Relaxed structures from a DFT study of B on Si's site next to a vacancy of O in Si2N2O (Cmc21)

They can include metastable forms, forms that only their symmetry keeps from distorting, and reference structures, such as a clean host or a free molecule. Many lattices were held, and may come from another functional. Learned potentials proposed many of the starting structures, and made any amorphous part.

A supercell with the defect (1 B, 64 N, 31 O and 63 Si atoms, charge -1), relaxed in r2SCAN:
159
Lattice="4.4423 8.2515 -9.7118 -4.4423 -8.2515 -9.7118 -13.327 -2.7505 0" pbc="T T T"
N -1.936 -0.683 -18.679
Si -11.753 -3.578 -16.987
Si -10.457 -0.828 -16.996
Si -7.302 -0.803 -16.995
Si -1.579 -0.814 -17.005
O -8.878 -1.141 -16.766
O -13.329 -3.885 -16.743
N -6.94 0.717 -16.265
N -11.367 -2.076 -16.227
N -6.385 -2.054 -16.239
N -2.491 -2.071 -16.248
N -1.972 0.686 -16.245
Si -7.306 -4.672 -14.556
Si -11.751 -1.932 -14.554
Si -6.015 -1.923 -14.561
Si -2.869 -1.924 -14.576
Si -10.455 0.827 -14.574
Si -7.303 0.84 -14.586
Si -1.582 0.829 -14.581
Si -10.458 -4.677 -14.548
O -8.884 -4.351 -14.33
O -4.439 -1.598 -14.33
O -0.002 1.137 -14.333
O -8.881 1.152 -14.335
N -10.848 -6.158 -13.755
N -11.369 -3.435 -13.781
N -6.387 -3.426 -13.807
N -2.499 -3.436 -13.821
N -10.83 -0.68 -13.815
N -6.934 -0.668 -13.821
N -1.952 -0.679 -13.817
N -6.385 2.074 -13.812
N -2.493 2.073 -13.81
Si -10.477 -6.297 -12.06
Si -7.326 -6.297 -12.12
Si -11.754 -3.588 -12.103
Si -6.046 -3.593 -12.11
Si -2.887 -3.578 -12.148
Si -10.454 -0.828 -12.144
Si -7.303 -0.823 -12.142
Si -1.584 -0.823 -12.144
Si -6.016 1.927 -12.139
Si -2.866 1.929 -12.139
Si -1.571 4.679 -12.138
Si 1.578 4.675 -12.141
O -8.904 -6.638 -11.888
O -13.34 -3.881 -11.898
O -4.454 -3.894 -11.902
O -8.88 -1.138 -11.909
O -4.441 1.607 -11.893
O 0.002 4.354 -11.893
N -15.287 -7.574 -11.395
N -11.401 -7.576 -11.375
N -6.98 -4.805 -11.383
N -11.379 -2.065 -11.394
N -6.385 -2.056 -11.384
N -2.503 -2.07 -11.39
N -10.829 0.679 -11.387
N -6.941 0.69 -11.383
N -1.944 0.687 -11.382
N -6.386 3.437 -11.384
N -2.494 3.437 -11.381
N 1.948 6.182 -11.388
N -10.939 -4.839 -11.229
Si -16.207 -10.181 -9.714
Si -14.929 -7.431 -9.717
Si -11.775 -7.402 -9.713
Si -6.041 -7.387 -9.713
B -10.958 -4.772 -9.742
Si -7.659 -4.595 -9.68
Si -11.717 -1.984 -9.72
Si -6.023 -1.946 -9.7
Si -2.884 -1.92 -9.717
Si -10.458 0.806 -9.714
Si -7.311 0.822 -9.706
Si -1.552 0.82 -9.711
Si -6.016 3.576 -9.709
Si -2.861 3.58 -9.707
Si -1.568 6.343 -9.708
Si 1.585 6.326 -9.713
O -13.357 -7.122 -9.471
O -4.447 -7.118 -9.483
O -4.446 -1.567 -9.476
O -8.888 1.144 -9.466
O 0.031 1.105 -9.462
O -4.438 3.886 -9.463
O 0.008 6.641 -9.466
N -15.289 -8.939 -8.955
N -11.358 -8.901 -8.952
N -6.951 -6.166 -8.972
N -10.93 -6.072 -9.003
N -11.373 -3.542 -9.017
N -6.379 -3.439 -8.969
N -2.52 -3.434 -8.961
N -10.81 -0.719 -8.965
N -1.943 -0.687 -8.961
N -2.466 2.075 -8.953
N -1.953 4.835 -8.952
N 1.943 4.804 -8.963
N -6.936 -0.675 -8.946
N -6.394 2.072 -8.949
N -6.934 4.818 -8.95
Si -10.468 -6.275 -7.347
Si -7.327 -6.315 -7.329
Si -11.738 -3.605 -7.323
Si -6.026 -3.585 -7.318
Si -2.885 -3.58 -7.284
Si -10.446 -0.836 -7.29
Si -7.298 -0.825 -7.272
Si -1.566 -0.832 -7.289
Si -6.011 1.925 -7.276
Si -2.855 1.928 -7.282
Si -1.576 4.686 -7.279
Si 1.574 4.673 -7.289
O -8.91 -6.649 -7.098
O -13.318 -3.91 -7.054
O -4.433 1.612 -7.051
O -4.449 -3.902 -7.012
O -8.875 -1.132 -7.016
O -0.001 4.357 -7.042
N -11.379 -2.085 -6.562
N -15.273 -7.569 -6.534
N -10.822 -4.808 -6.525
N -6.948 -4.819 -6.531
N -6.383 -2.072 -6.523
N -2.495 -2.071 -6.531
N -10.833 0.675 -6.537
N -6.921 0.686 -6.505
N -1.941 0.678 -6.531
N -6.394 3.428 -6.512
N -2.492 3.438 -6.524
Si -10.452 -4.673 -4.859
Si -7.307 -4.672 -4.865
Si -11.755 -1.934 -4.882
Si -6.012 -1.925 -4.858
Si -2.865 -1.924 -4.858
Si -10.457 0.823 -4.863
Si -1.579 0.829 -4.853
Si -7.3 0.839 -4.829
O -8.881 -4.35 -4.601
O -4.438 -1.603 -4.606
O -8.884 1.146 -4.611
O 0.001 1.149 -4.631
N -11.383 -3.433 -4.108
N -6.387 -3.43 -4.096
N -2.494 -3.435 -4.103
N -10.831 -0.692 -4.117
N -6.931 -0.679 -4.093
N -1.938 -0.686 -4.104
N -2.507 2.063 -4.101
Si -11.757 -3.576 -2.433
Si -10.464 -0.831 -2.438
Si -7.313 -0.826 -2.424
Si -1.578 -0.814 -2.425
O -13.329 -3.899 -2.187
O -8.889 -1.156 -2.193
N -11.381 -2.072 -1.676
N -6.387 -2.065 -1.667
N -1.958 0.688 -1.68
